Relaxed surfaces of CeHf7O16 (P1)

Miller indices refer to the conventional cell with roughly a = 7.2 Å, b = 7.3 Å, c = 7.4 Å, alpha = 60.3°, beta = 60.7°, gamma = 89.6°. A slab's termination, or an adsorbate's site, needn't be the most stable one. Unless it was free, the lattice is the bulk crystal's, which may come from another functional.

A (010) slab (4 Ce, 28 Hf and 64 O atoms), relaxed in r2SCAN+rVV10 with the first 40 atoms held:
96
Lattice="7.3021 0 0 -0.3218 12.494 0 0 0 27.5515" pbc="T T F"
Ce 3.719 1.944 11.76
O 1.784 3.125 11.777
Hf 1.743 5.126 11.782
Ce -0.093 8.191 11.76
O 5.274 9.372 11.777
Hf 5.233 11.373 11.782
Hf 0.208 1.712 11.902
Hf 3.699 7.959 11.902
Hf 5.641 5.022 11.995
Hf 1.829 11.269 11.995
O 3.609 5.877 12.441
O -0.202 12.124 12.441
O 6.232 3.091 12.766
O 0.103 6.034 12.763
O 2.42 9.338 12.766
O 3.593 12.281 12.763
O 3.706 2.626 13.776
O -0.106 8.873 13.776
O 0.987 1.54 13.877
O 4.477 7.787 13.877
O 1.994 4.759 14.055
O 5.477 5.133 14.138
O 5.484 11.006 14.055
O 1.666 11.38 14.138
O 5.648 0.982 14.613
O 1.836 7.229 14.613
Hf 3.597 5.984 14.701
Hf -0.215 12.231 14.701
Hf 5.485 3.018 14.835
Hf 0.2 5.862 14.85
Hf 1.673 9.265 14.835
Hf 3.69 12.109 14.85
Hf 2.067 2.854 14.999
Hf 5.557 9.101 14.999
O 0.075 3.774 15.36
O 3.565 10.021 15.36
O 2.817 0.972 15.793
O 3.849 4.065 15.798
O 6.307 7.219 15.793
O 0.037 10.312 15.798
O 0.017 0.728 7.78
O 4.202 12.001 7.934
O 1.949 3.075 8.044
O 0.521 5.978 8.019
O 1.872 9.025 8.111
O 5.4 9.36 8.138
O 5.68 3.799 8.241
O 3.85 6.219 8.249
O 1.586 11.511 8.603
Hf 3.416 10.375 8.725
Hf 1.683 1.113 8.846
Hf 0.284 4.136 8.799
Hf 5.721 0.709 8.921
Hf 3.772 3.925 8.855
Hf 1.923 7.074 8.923
Hf 5.252 7.513 8.943
Hf 0.083 10.105 8.872
O 3.802 1.839 9.267
O -0.095 8.077 9.443
O 0.189 2.144 9.841
O 2.216 5.014 9.769
O 3.679 8.4 9.805
O 6.084 11.453 9.805
O 3.442 11.005 10.627
O 7.164 4.776 10.664
O 4.399 3.923 10.793
O 0.715 10.058 10.798
O 1.959 0.628 10.959
O 5.415 6.876 10.953
O 1.849 7.183 11.039
O 5.617 0.95 11.104
O 0.268 0.525 16.555
O 3.735 6.657 16.592
O 4.624 12.006 16.681
O 0.907 5.741 16.811
O 5.673 2.643 17.02
O 1.949 2.968 17.049
O 1.88 8.814 16.959
O 5.514 9.172 17.109
Hf 1.966 0.874 17.742
Ce 0.13 3.847 17.811
Hf 3.849 3.759 17.828
Hf 5.513 7.155 17.779
Hf 0.171 9.871 17.766
Hf 2.182 6.967 17.927
O 1.749 11.328 17.968
Hf 5.872 0.596 18.084
Ce 3.806 10.365 18.07
O 5.53 5.098 18.212
O 3.707 1.88 18.509
O 0.052 7.859 18.553
O 6.457 11.307 18.609
O 2.551 5.058 18.698
O 0.328 1.748 18.775
O 3.869 7.872 18.808
O 4.155 11.977 19.207

A (010) slab (2 Ce, 14 Hf and 32 O atoms), relaxed in r2SCAN+rVV10 with the first 20 atoms held:
48
Lattice="7.1559 0 0 -3.5615 6.3747 0 0 0 26.5419" pbc="T T F"
O 5.668 1.383 10.982
O 3.578 4.422 11.119
O 3.557 0.033 11.777
Ce 3.645 2.299 11.76
Hf -1.731 5.396 11.782
Hf 1.998 5.722 11.902
Hf 0.02 2.475 11.995
O 0.265 0.285 12.441
O -1.724 3.522 12.763
O 1.417 3.933 12.766
O 3.056 1.955 13.776
O 5.33 0.11 13.877
O 0.003 2.278 14.138
O -1.533 5.794 14.055
O 3.544 4.452 14.613
Hf 0.177 0.222 14.701
Hf 1.846 3.316 14.835
Hf -1.62 3.69 14.85
Hf 3.656 0.412 14.999
O 0.263 4.599 15.36
O 2.973 6.062 7.784
O -1.818 4.091 8.01
O 3.472 0.07 8.187
O 1.869 3.494 8.19
O -0.102 2.067 8.673
Hf 0.023 4.325 8.742
Hf 5.339 0.89 8.893
Hf 1.898 1.439 8.897
Hf 3.613 4.531 8.883
O 3.768 2.297 9.417
O 1.652 5.474 9.896
O -2.232 6.057 9.864
O -0.512 4 10.674
O 1.632 2.054 10.859
O 4.962 1.958 15.846
O 1.708 1.393 15.869
O 3.087 6.357 16.618
O -1.906 4.305 16.876
O 3.606 0.305 17.103
O 2.079 3.677 17.072
Hf 5.363 1.358 17.782
Hf 2.013 1.585 17.859
Ce 0.079 4.628 17.859
Hf 3.598 4.939 17.923
O 0.002 2.312 18.254
O 3.782 2.438 18.61
O -2.078 6.169 18.715
O 1.935 5.888 18.811

A (011) slab (4 Ce, 28 Hf and 64 O atoms), relaxed in r2SCAN+rVV10 with the first 38 atoms held:
96
Lattice="7.3166 0 0 -0.4206 12.5407 0 0 0 27.4832" pbc="T T F"
O -0.028 2.178 11.757
Hf 5.323 2.996 11.762
O 3.42 8.448 11.757
Hf 1.454 9.267 11.762
Hf 7.032 0.032 11.948
Hf 1.791 3.087 11.877
Hf 3.164 6.303 11.948
Hf 5.239 9.358 11.877
Hf 3.471 0.104 12.023
Hf 6.919 6.375 12.023
O 1.491 5.109 12.466
O 4.939 11.38 12.466
O 3.513 2.189 12.695
O 6.961 8.46 12.695
O 4.966 6.128 12.898
O 1.098 12.398 12.898
O 5.748 3.426 13.742
O 1.879 9.696 13.742
O 6.397 0.642 13.919
O 2.528 6.913 13.919
O 1.319 3.155 14.049
O 4.767 9.426 14.049
O -0.187 6.25 14.125
O 3.262 12.521 14.125
O 3.474 4.441 14.718
Hf 1.523 5.192 14.715
O 6.922 10.712 14.718
Hf 4.971 11.463 14.715
Hf 5.333 5.248 14.827
Hf 1.464 11.519 14.827
Ce 3.338 2.208 14.907
Ce 6.786 8.479 14.907
Hf 7.04 2.226 15.058
Hf 3.171 8.496 15.058
O 1.44 0.944 15.483
O 4.888 7.214 15.483
O 7.032 4.334 15.778
O 3.164 10.604 15.778
O 6.175 9.106 8.041
O 7.197 2.067 8.061
O 1.991 5.311 8.105
O 4.275 12.182 8.115
O 5.042 5.36 8.165
O 3.404 8.277 8.151
O 3.294 2.221 8.302
O 1.269 11.783 8.36
O -0.099 6.643 8.662
Ce 7.08 4.426 8.771
Hf 5.279 7.41 8.782
Ce 3.204 10.499 8.838
Hf 5.527 1.22 8.945
Hf 1.612 1.253 8.874
Hf 1.867 7.199 8.984
Hf 3.47 4.242 9.075
Hf -0.331 10.524 9.166
O 1.266 9.234 9.467
O 5.302 3.149 9.558
O 7.053 0.087 9.774
O 1.508 3.464 9.833
O 3.489 6.368 9.912
O 5 10.189 10.003
O 2.239 1.161 10.744
O 5.782 7.627 10.693
O 5.062 1.036 11.012
O 6.506 4.719 11.013
O 2.573 10.946 11.018
O 1.303 7.227 11.062
O 3.609 4.202 11.203
O -0.162 10.541 11.265
O 5.135 1.923 16.001
O 1.305 8.19 16.016
O 5.499 12.04 16.548
O 2.075 5.717 16.58
O 5.963 9.199 16.754
O 2.63 2.741 16.985
O 1.024 11.41 16.982
O 4.927 5.154 17.055
O -0.05 2.213 17.162
O 3.412 8.582 17.223
Hf 1.469 0.861 17.576
Hf 6.722 4.204 17.837
Hf 5.108 7.441 17.836
Hf 2.824 10.566 17.812
Hf 5.438 0.984 17.896
Hf 3.027 4.517 17.901
O 7.031 6.512 17.914
Hf 1.594 7.448 17.907
O 3.385 0.328 18.017
Hf 6.385 10.444 18.248
O 5.284 2.975 18.631
O 1.317 9.379 18.626
O 7.222 0.127 18.738
O 1.214 4.289 18.74
O 3.289 6.507 18.723
O 4.539 11.014 18.735
O 5.801 8.711 19.149

A (100) slab (4 Ce, 28 Hf and 64 O atoms), relaxed in r2SCAN+rVV10 with the first 40 atoms held:
96
Lattice="7.3021 0 0 0.1469 12.5954 0 0 0 27.4551" pbc="T T F"
Ce 3.496 1.93 11.927
Hf 5.454 4.971 11.862
O 7.233 6.099 11.905
Ce 7.22 8.227 11.927
Hf 1.877 11.269 11.862
O 3.655 12.397 11.905
Hf 1.57 4.866 12.069
Hf 5.295 11.163 12.069
Hf 7.006 1.866 12.192
Hf 3.429 8.164 12.192
O 1.609 2.842 12.656
O 5.334 9.14 12.656
O 5.282 3.079 12.939
O 1.704 9.376 12.939
O 6.228 0.043 12.969
O 2.65 6.34 12.969
O 5.291 5.815 13.728
O 1.714 12.112 13.728
O 0.82 4.696 14.104
O 4.545 10.993 14.104
O 3.3 1.646 14.288
O 7.095 2.001 14.338
O 7.024 7.944 14.288
O 3.518 8.299 14.338
Hf 1.66 2.861 14.846
O 3.435 4.08 14.799
Hf 5.384 9.159 14.846
O 7.16 10.377 14.799
Hf 3.53 6.117 14.938
Hf 7.255 12.415 14.938
Hf 5.064 2.69 15.011
Hf 1.486 8.988 15.011
Hf 6.928 6.014 15.101
Hf 3.35 12.312 15.101
O 5.227 0.62 15.572
O 1.65 6.917 15.572
O 6.145 4.211 15.811
O 2.567 10.509 15.811
O 1.409 0.815 15.902
O 5.134 7.112 15.902
O 5.475 10.305 7.886
O 1.074 9.06 8.221
O 3.433 0.014 8.266
O 3.43 5.977 8.317
O 0.85 2.6 8.425
O 5.25 2.95 8.404
O 7.195 6.252 8.447
O 6.971 0.072 8.518
Hf 1.79 7.336 8.832
O 3.687 8.436 8.806
Hf 5.164 0.958 8.933
Hf 7.085 10.435 9.044
Hf 3.815 10.526 9.021
Hf 1.579 0.779 9.078
Hf 7.181 4.183 9.082
Hf 5.206 7.096 9.148
Hf 3.594 4.135 9.24
O 1.841 11.295 9.587
O 3.129 2.125 9.722
O 5.361 5.062 9.731
O 1.659 4.862 9.876
O 6.355 8.596 9.87
O 5.267 11.526 10.032
O 5.525 1.488 10.809
O 1.873 7.686 10.764
O 1.113 0.767 11.087
O 7.022 3.71 11.116
O 4.735 6.948 11.144
O 3.478 10.007 11.144
O 3.567 4.241 11.325
O 7.277 10.572 11.289
O 1.486 3.5 16.713
O 5.219 9.949 16.674
O 0.515 8.806 16.811
O 3.37 5.606 16.973
O 7.097 11.983 17.016
O 4.567 2.575 17.137
O 3.519 12.48 17.249
O 6.914 6.162 17.288
Hf 5.353 0.458 17.685
O 3.209 8.008 17.834
Hf 1.4 0.522 17.949
Hf 4.914 6.797 17.89
Hf 1.396 7.099 17.907
Ce 6.912 3.943 18.004
Hf 3.103 3.826 18.059
Ce 3.557 10.193 18.065
Hf 6.967 9.87 18.273
O 6.901 1.651 18.354
O 1.567 11.233 18.729
O 2.362 2.085 18.801
O 4.975 4.872 18.799
O 1.477 5.08 18.797
O 5.513 8.512 18.784
O 5.381 11.396 18.883
O 0.832 8.427 19.214

A (101) slab (2 Ce, 14 Hf and 32 O atoms), relaxed in r2SCAN+rVV10 with the first 21 atoms held:
48
Lattice="7.2429 0 0 3.5712 6.3877 0 0 0 26.6331" pbc="T T F"
O 5.477 1.96 10.991
O 1.895 1.207 11.129
O 7.13 4.144 11.233
Hf 7.359 2.109 11.81
Hf 8.971 5.264 11.884
O 10.708 6.333 11.876
Ce 3.62 2.323 11.966
Hf 5.474 5.578 11.986
O 3.77 0.014 12.548
O 8.89 3.342 12.85
O 4.91 3.913 12.941
O 6.61 1.887 13.692
O 1.721 0.026 13.963
O 9.186 5.639 14.108
O 3.503 2.164 14.31
Hf 3.733 0.097 14.72
Hf 5.409 3.191 14.872
Hf 9.186 3.566 14.921
O 7.127 4.343 14.946
Hf 7.239 0.298 15.027
O 3.83 4.511 15.417
O 6.562 5.963 7.919
O 8.973 3.972 8.149
O 5.462 3.303 8.285
O 10.68 6.299 8.347
Hf 3.581 4.17 8.828
Hf 1.761 0.718 9.006
Hf 5.576 1.313 9.048
Hf 7.207 4.396 9.012
O 3.492 1.968 9.115
O 7.45 2.157 9.524
O 5.229 5.308 9.986
O 8.398 5.981 10.02
O 2.973 4.028 10.752
O 5.338 1.248 15.826
O 1.154 1.91 15.913
O 3.019 0.05 16.66
O 5.52 3.498 17.041
O 9.088 4.231 16.993
O 7.139 0.091 17.111
Hf 3.808 4.45 17.572
Hf 1.705 1.224 17.765
Hf 5.552 1.447 17.843
Ce 7.23 4.726 18.048
O 3.466 2.401 18.19
O 7.298 2.253 18.602
O 5.187 5.629 18.703
O 8.472 6.277 18.864

A (001) slab (2 Ce, 14 Hf and 32 O atoms), relaxed in r2SCAN+rVV10 with the first 16 atoms held:
48
Lattice="7.1559 0 0 0.036 7.2429 0 0 0 26.0299" pbc="T T F"
Hf 3.552 0.099 11.513
Hf 7.107 3.698 11.499
Ce 3.576 3.602 11.777
Hf 0.108 7.203 11.838
O 5.261 6.584 12.394
O 1.554 2.902 12.456
O 1.96 7.12 12.865
O 5.599 3.475 12.972
O 3.719 1.629 13.117
O 0.196 5.299 13.058
O 3.488 4.893 13.64
O 7 1.094 13.66
Hf 5.491 5.382 14.136
Hf 1.836 1.719 14.156
Hf 5.303 1.917 14.473
Hf 1.762 5.466 14.473
O 3.656 1.906 7.986
O 0.056 5.513 7.985
O 7.162 1.772 8.212
O 3.542 5.357 8.229
Hf 1.914 1.857 8.93
Hf 5.477 5.458 8.926
Hf 5.381 1.816 9.102
Hf 1.755 5.492 9.118
O 5.062 7.184 9.767
O 1.519 3.583 9.854
O 1.689 0.162 10.023
O 5.409 3.728 9.986
O 3.535 1.852 10.501
O 7.118 5.552 10.564
O 3.065 5.47 10.884
O 6.632 1.713 10.964
O 1.328 3.479 15.032
O 4.926 7.114 15.086
O 1.742 0.073 15.389
O 5.197 3.759 15.406
O 7.094 5.472 15.809
O 3.504 1.924 15.88
O 6.67 1.793 16.188
O 3.125 5.354 16.239
Hf 3.474 0.018 16.772
Hf 7.097 3.639 16.805
Hf 3.637 3.629 17.013
Ce 7.155 7.231 17.257
O 1.693 3.521 17.745
O 5.386 3.769 17.95
O 5.142 7.226 17.906
O 1.886 0.161 18.022
